Trigonal Ba6MgZnSe8 from first principles

Ba6MgZnSe8 was derived from Ba3ZnO4 (R-3c; itself a constructed crystal) by replacing 50% of the Zn by Mg in an ordered pattern, then replacing O by Se.

HSE06: hybrid DFT, gave the structure
r2SCAN: meta-GGA DFT, relaxed for itself
HISS+SOC: hybrid DFT, relaxed for itself
MACE-MPA-0: machine-learned potential, relaxed for itself

Computing times, on virtual CPUs of a shared AMD EPYC server
Method | k-points | One run
HSE06 | 3×3×3 | 69 s on 4 CPUs
r2SCAN | 3×3×3 | 46 s on 2 CPUs
r2SCAN+rVV10 | 3×3×3 | 32 s on 2 CPUs
HISS+SOC | 2×2×2 | 2 min on 8 CPUs
MACE-MPA-0 | n/a | under 1 s on 1 CPU
One run is the wall time to compute the 16-atom cell from scratch, at fixed geometry with those k-points, plus any analysis of its bands, orbitals and charges, which differs between methods. Semilocal runs correct the energies, forces and stresses of HISS+SOC for a coarse k-mesh, and a single run's time leaves them out.

HISS is a doubly range-separated hybrid on PBE, with exact exchange only at middle range.

{"space_group": "R32 (No. 155, hexagonal axes)", "abc_angstrom": [9.658, 9.658, 19.643], "angles": [90, 90, 120], "sites": [["Se", "6c", 0, 0, 0.2477], ["Se", "9d", 0, 0.747, 0], ["Se", "9e", 0, 0.2455, 0.5], ["Mg", "3a", 0, 0, 0], ["Zn", "3b", 0, 0, 0.5], ["Ba", "9d", 0, 0.4031, 0], ["Ba", "9e", 0, 0.601, 0.5]]}

Zn has 3 Se at 2.37 Å.

Property | HSE06 | r2SCAN | HISS+SOC | MACE-MPA-0
Band gap (eV) | 2.67 | 2.21 | 2.77 | n/a
Formation energy (eV/atom) | −1.947 | −2.025 | n/a | −1.732
Volume per atom (Å³) | 33.05 | 33.16 | 32.84 | 33.78
Bulk modulus (GPa) | n/a | n/a | 38 | 35
Harmonic-mean electron mass (m_e) | n/a | 0.846 | n/a | n/a
Harmonic-mean hole mass (m_e) | n/a | 0.63 | n/a | n/a

In HSE06 the gap is indirect.

At 0 K, HSE06 finds no imaginary vibration at the zone centre.